Relaxed surfaces of TiNb2C2 (R-3m)

Miller indices refer to the conventional cell with roughly a = 3.1 Å, c = 22.2 Å. A slab's termination, or an adsorbate's site, needn't be the most stable one. Unless it was free, the lattice is the bulk crystal's, which may come from another functional.

A (01-15) slab (12 C, 12 Nb and 6 Ti atoms), relaxed in r2SCAN:
30
Lattice="3.1244 0 0 1.5622 8.6753 0 0 0 26.86" pbc="T T F"
C 3.124 4.607 7.513
Nb 1.562 6.029 7.505
C 3.124 1.509 7.691
Ti 1.562 3.048 7.762
Nb 1.562 0.09 7.94
Nb 3.124 4.695 9.747
C 1.562 3.19 9.862
Ti 3.124 1.655 9.996
C 1.562 0.088 10.055
Nb 1.562 7.264 10.209
Nb 1.562 3.277 12.021
C 3.124 1.782 12.161
Ti 1.562 0.234 12.266
C 1.562 7.355 12.371
Nb 3.124 5.876 12.544
Nb 3.124 1.864 14.316
C 1.562 0.385 14.489
Ti 1.562 7.506 14.594
C 3.124 5.958 14.699
Nb 1.562 4.463 14.839
Nb 1.562 0.476 16.651
C 1.562 7.652 16.805
Ti 3.124 6.085 16.864
C 1.562 4.55 16.998
Nb 3.124 3.045 17.113
Nb 1.562 7.65 18.92
Ti 1.562 4.692 19.098
C 3.124 6.231 19.169
C 3.124 3.133 19.347
Nb 1.562 1.712 19.355

A (01-18) slab (12 C, 12 Nb and 6 Ti atoms), relaxed in r2SCAN:
30
Lattice="3.1244 0 0 0 10.3435 0 0 0 25.3234" pbc="T T F"
Nb 0 3.619 7.508
C 1.562 5.023 7.552
Ti 0 6.555 7.937
C 1.562 8.119 8.01
Nb 0 9.52 8.33
Nb 1.562 1.64 9.327
C 0 3.15 9.52
Ti 1.562 4.687 9.801
C 0 6.222 10.008
Nb 1.562 7.703 10.229
Nb 0 10.11 11.263
C 1.562 1.252 11.432
Ti 0 2.792 11.685
C 1.562 4.323 11.947
Nb 0 5.813 12.129
Nb 1.562 8.229 13.194
C 0 9.719 13.376
Ti 1.562 0.907 13.638
C 0 2.447 13.891
Nb 1.562 3.932 14.06
Nb 0 6.339 15.094
C 1.562 7.82 15.315
Ti 0 9.355 15.522
C 1.562 0.549 15.803
Nb 0 2.059 15.997
Nb 1.562 4.522 16.993
C 0 5.923 17.313
Ti 1.562 7.487 17.387
Nb 1.562 0.08 17.815
C 0 9.02 17.771

A (0001) slab (4 C, 4 Nb and 2 Ti atoms), relaxed in r2SCAN:
10
Lattice="3.1244 0 0 -1.5622 2.7058 0 0 0 27.1147" pbc="T T F"
Nb 0 0 7.447
C 1.562 0.902 8.574
Ti 0 1.804 9.858
C 0 0 11.131
Nb 1.562 0.902 12.305
Nb 0 1.804 14.809
C 0 0 15.984
Ti 1.562 0.902 17.257
C 0 1.804 18.541
Nb 0 0 19.668
